Relaxed structures from a DFT study of CNH2 adsorbed on Mo(110)

They can include metastable forms and reference structures, such as a clean host or a free molecule. Learned potentials proposed many of the starting structures, and made any amorphous part.

A slab (CH2Mo64N), relaxed in rev-vdW-DF2 with the first 32 atoms held:
68
Lattice="10.9074 0 0 -3.6358 10.2836 0 0 0 22.5" pbc="T T F"
Mo 0 0 6
Mo 2.727 0 6
Mo 5.454 0 6
Mo 8.181 0 6
Mo -0.909 2.571 6
Mo 1.818 2.571 6
Mo 4.545 2.571 6
Mo 7.272 2.571 6
Mo -1.818 5.142 6
Mo 0.909 5.142 6
Mo 3.636 5.142 6
Mo 6.363 5.142 6
Mo -2.727 7.713 6
Mo 0 7.713 6
Mo 2.727 7.713 6
Mo 5.454 7.713 6
Mo 0.909 1.285 8.226
Mo 3.636 1.285 8.226
Mo 6.363 1.285 8.226
Mo 9.089 1.285 8.226
Mo 0 3.856 8.226
Mo 2.727 3.856 8.226
Mo 5.454 3.856 8.226
Mo 8.181 3.856 8.226
Mo -0.909 6.427 8.226
Mo 1.818 6.427 8.226
Mo 4.545 6.427 8.226
Mo 7.272 6.427 8.226
Mo -1.818 8.998 8.226
Mo 0.909 8.998 8.226
Mo 3.636 8.998 8.226
Mo 6.363 8.998 8.226
Mo 0.031 0.03 10.414
Mo 3.618 5.102 10.414
Mo 8.195 0 10.476
Mo -0.912 2.578 10.462
Mo 1.821 2.569 10.461
Mo 4.55 2.562 10.46
Mo 7.271 2.571 10.461
Mo 0.901 5.143 10.462
Mo 6.355 5.147 10.476
Mo 9.073 5.153 10.474
Mo 0 7.714 10.461
Mo 2.732 7.699 10.476
Mo 5.448 7.717 10.457
Mo 8.173 7.718 10.476
Mo -0.899 10.282 10.46
Mo 1.832 10.273 10.475
Mo 0.901 1.276 12.586
Mo 3.638 1.284 12.599
Mo 6.367 1.296 12.614
Mo 9.093 1.287 12.597
Mo 0.01 3.849 12.598
Mo 5.471 3.834 12.61
Mo 2.733 3.867 12.586
Mo 8.165 3.878 12.603
Mo -0.934 6.435 12.603
Mo 1.818 6.423 12.597
Mo 4.519 6.37 12.603
Mo -1.791 8.989 12.61
Mo 0.9 8.99 12.614
Mo 6.408 9.042 12.603
Mo 7.268 6.43 12.678
Mo 3.592 9.029 12.71
C 5.169 7.914 13.853
N 4.353 8.491 14.857
H 3.757 7.866 15.408
H 4.744 9.262 15.408

A slab (CH2Mo64N), relaxed in rev-vdW-DF2 with the first 32 atoms held:
68
Lattice="10.9074 0 0 -3.6358 10.2836 0 0 0 22.5" pbc="T T F"
Mo 0 0 6
Mo 2.727 0 6
Mo 5.454 0 6
Mo 8.181 0 6
Mo -0.909 2.571 6
Mo 1.818 2.571 6
Mo 4.545 2.571 6
Mo 7.272 2.571 6
Mo -1.818 5.142 6
Mo 0.909 5.142 6
Mo 3.636 5.142 6
Mo 6.363 5.142 6
Mo -2.727 7.713 6
Mo 0 7.713 6
Mo 2.727 7.713 6
Mo 5.454 7.713 6
Mo 0.909 1.285 8.226
Mo 3.636 1.285 8.226
Mo 6.363 1.285 8.226
Mo 9.089 1.285 8.226
Mo 0 3.856 8.226
Mo 2.727 3.856 8.226
Mo 5.454 3.856 8.226
Mo 8.181 3.856 8.226
Mo -0.909 6.427 8.226
Mo 1.818 6.427 8.226
Mo 4.545 6.427 8.226
Mo 7.272 6.427 8.226
Mo -1.818 8.998 8.226
Mo 0.909 8.998 8.226
Mo 3.636 8.998 8.226
Mo 6.363 8.998 8.226
Mo -0.903 2.601 10.426
Mo -0.001 0.018 10.478
Mo 2.73 0 10.456
Mo 8.189 0 10.471
Mo 1.82 2.57 10.467
Mo 4.548 2.571 10.453
Mo 7.285 2.571 10.471
Mo -1.818 5.144 10.456
Mo 0.913 5.149 10.467
Mo 3.636 5.14 10.464
Mo 6.364 5.143 10.459
Mo -2.725 7.712 10.454
Mo -0.004 7.712 10.459
Mo 2.713 7.707 10.45
Mo 5.443 7.722 10.474
Mo 1.821 10.274 10.467
Mo 0.916 1.295 12.578
Mo 3.649 1.277 12.621
Mo 6.273 1.345 12.583
Mo -0.027 3.844 12.596
Mo 8.179 3.822 12.606
Mo 2.726 3.856 12.588
Mo 5.452 3.866 12.618
Mo -0.918 6.42 12.599
Mo 1.806 6.427 12.6
Mo 4.54 6.415 12.58
Mo 7.272 6.43 12.61
Mo -1.788 8.989 12.611
Mo 0.89 8.999 12.602
Mo 9.057 1.26 12.7
Mo 6.449 8.942 12.655
Mo 3.618 9.004 12.689
C 5.106 9.967 13.955
N 4.2 9.411 14.881
H 4.513 8.595 15.413
H 3.621 10.049 15.435

A slab (CH2Mo64N), relaxed in rev-vdW-DF2 with the first 32 atoms held:
68
Lattice="10.9074 0 0 -3.6358 10.2836 0 0 0 22.5" pbc="T T F"
Mo 0 0 6
Mo 2.727 0 6
Mo 5.454 0 6
Mo 8.181 0 6
Mo -0.909 2.571 6
Mo 1.818 2.571 6
Mo 4.545 2.571 6
Mo 7.272 2.571 6
Mo -1.818 5.142 6
Mo 0.909 5.142 6
Mo 3.636 5.142 6
Mo 6.363 5.142 6
Mo -2.727 7.713 6
Mo 0 7.713 6
Mo 2.727 7.713 6
Mo 5.454 7.713 6
Mo 0.909 1.285 8.226
Mo 3.636 1.285 8.226
Mo 6.363 1.285 8.226
Mo 9.089 1.285 8.226
Mo 0 3.856 8.226
Mo 2.727 3.856 8.226
Mo 5.454 3.856 8.226
Mo 8.181 3.856 8.226
Mo -0.909 6.427 8.226
Mo 1.818 6.427 8.226
Mo 4.545 6.427 8.226
Mo 7.272 6.427 8.226
Mo -1.818 8.998 8.226
Mo 0.909 8.998 8.226
Mo 3.636 8.998 8.226
Mo 6.363 8.998 8.226
Mo -0.914 10.253 10.426
Mo 5.441 -0.001 10.471
Mo 8.178 -0.001 10.453
Mo 10.905 0.001 10.467
Mo 1.819 2.553 10.478
Mo 4.536 2.571 10.471
Mo 7.268 2.581 10.467
Mo 9.996 2.571 10.456
Mo -1.814 5.142 10.459
Mo 0.907 5.142 10.454
Mo 3.646 5.133 10.474
Mo 6.377 5.148 10.45
Mo 0 7.71 10.456
Mo 2.726 7.712 10.459
Mo 5.454 7.714 10.464
Mo 8.176 7.706 10.467
Mo 6.453 1.226 12.582
Mo 0.903 1.276 12.578
Mo 9.077 1.294 12.621
Mo -0.03 3.866 12.612
Mo 8.2 3.855 12.602
Mo -0.9 6.434 12.599
Mo 1.817 6.425 12.61
Mo 4.55 6.44 12.58
Mo 7.284 6.428 12.6
Mo -1.791 9.011 12.596
Mo 0.91 9.033 12.607
Mo 3.638 8.989 12.618
Mo 6.364 8.999 12.588
Mo 3.668 1.312 12.701
Mo 2.641 3.913 12.656
Mo 5.472 3.851 12.688
C 3.985 2.888 13.956
N 4.893 3.442 14.88
H 5.472 2.803 15.432
H 4.583 4.258 15.413

A slab (CH2Mo64N), relaxed in rev-vdW-DF2 with the first 32 atoms held:
68
Lattice="10.9074 0 0 -3.6358 10.2836 0 0 0 22.5" pbc="T T F"
Mo 0 0 6
Mo 2.727 0 6
Mo 5.454 0 6
Mo 8.181 0 6
Mo -0.909 2.571 6
Mo 1.818 2.571 6
Mo 4.545 2.571 6
Mo 7.272 2.571 6
Mo -1.818 5.142 6
Mo 0.909 5.142 6
Mo 3.636 5.142 6
Mo 6.363 5.142 6
Mo -2.727 7.713 6
Mo 0 7.713 6
Mo 2.727 7.713 6
Mo 5.454 7.713 6
Mo 0.909 1.285 8.226
Mo 3.636 1.285 8.226
Mo 6.363 1.285 8.226
Mo 9.089 1.285 8.226
Mo 0 3.856 8.226
Mo 2.727 3.856 8.226
Mo 5.454 3.856 8.226
Mo 8.181 3.856 8.226
Mo -0.909 6.427 8.226
Mo 1.818 6.427 8.226
Mo 4.545 6.427 8.226
Mo 7.272 6.427 8.226
Mo -1.818 8.998 8.226
Mo 0.909 8.998 8.226
Mo 3.636 8.998 8.226
Mo 6.363 8.998 8.226
Mo 4.567 2.604 10.418
Mo 8.157 7.68 10.418
Mo 2.727 0 10.451
Mo 5.447 0.008 10.479
Mo 8.181 0 10.461
Mo -0.896 2.562 10.475
Mo 1.828 2.567 10.478
Mo 7.28 2.57 10.461
Mo -1.814 5.134 10.461
Mo 0.909 5.142 10.461
Mo 3.632 5.15 10.461
Mo 6.363 5.142 10.459
Mo -0.01 7.717 10.479
Mo 2.715 7.721 10.475
Mo 5.445 7.713 10.461
Mo -3.629 10.275 10.478
Mo 3.657 1.318 12.626
Mo 6.374 1.272 12.605
Mo 9.103 1.283 12.602
Mo 0.007 3.845 12.602
Mo 5.442 3.84 12.584
Mo 2.71 3.863 12.606
Mo 8.174 3.861 12.598
Mo -0.893 6.421 12.605
Mo 1.811 6.437 12.602
Mo 4.55 6.423 12.598
Mo 7.283 6.444 12.584
Mo -1.841 8.967 12.626
Mo 3.624 9.002 12.602
Mo 6.351 9.012 12.606
Mo 0.936 1.266 12.66
Mo 0.882 9.018 12.66
C -0.895 10.274 13.974
N -0.873 10.258 15.339
H 3.224 0.711 15.87
H -1.412 9.579 15.871

A slab (CH2Mo64N), relaxed in rev-vdW-DF2 with the first 32 atoms held:
68
Lattice="10.9074 0 0 -3.6358 10.2836 0 0 0 22.5" pbc="T T F"
Mo 0 0 6
Mo 2.727 0 6
Mo 5.454 0 6
Mo 8.181 0 6
Mo -0.909 2.571 6
Mo 1.818 2.571 6
Mo 4.545 2.571 6
Mo 7.272 2.571 6
Mo -1.818 5.142 6
Mo 0.909 5.142 6
Mo 3.636 5.142 6
Mo 6.363 5.142 6
Mo -2.727 7.713 6
Mo 0 7.713 6
Mo 2.727 7.713 6
Mo 5.454 7.713 6
Mo 0.909 1.285 8.226
Mo 3.636 1.285 8.226
Mo 6.363 1.285 8.226
Mo 9.089 1.285 8.226
Mo 0 3.856 8.226
Mo 2.727 3.856 8.226
Mo 5.454 3.856 8.226
Mo 8.181 3.856 8.226
Mo -0.909 6.427 8.226
Mo 1.818 6.427 8.226
Mo 4.545 6.427 8.226
Mo 7.272 6.427 8.226
Mo -1.818 8.998 8.226
Mo 0.909 8.998 8.226
Mo 3.636 8.998 8.226
Mo 6.363 8.998 8.226
Mo 0.024 0.032 10.418
Mo 3.613 5.109 10.418
Mo 2.736 -0.001 10.461
Mo -0.913 2.579 10.461
Mo 1.818 2.571 10.459
Mo 4.548 2.563 10.461
Mo 7.271 2.571 10.461
Mo 0.9 5.143 10.461
Mo 6.353 5.146 10.478
Mo 9.077 5.151 10.475
Mo 0 7.713 10.461
Mo 2.734 7.704 10.479
Mo 5.454 7.713 10.45
Mo 8.173 7.721 10.478
Mo 1.83 10.275 10.475
Mo 4.555 10.28 10.479
Mo 0.897 1.268 12.584
Mo 3.631 1.289 12.598
Mo 6.369 1.276 12.602
Mo 9.073 1.292 12.605
Mo 5.47 3.85 12.606
Mo 0.007 3.852 12.598
Mo 2.739 3.873 12.584
Mo 8.173 3.868 12.601
Mo -0.923 6.43 12.601
Mo 1.807 6.44 12.605
Mo 4.523 6.395 12.626
Mo -1.806 8.985 12.606
Mo 0.92 8.995 12.602
Mo 6.386 9.029 12.626
Mo 7.243 6.447 12.661
Mo 3.662 8.979 12.659
C 5.42 7.736 13.973
N 5.371 7.772 15.338
H 4.915 7.033 15.869
H 5.915 8.448 15.869
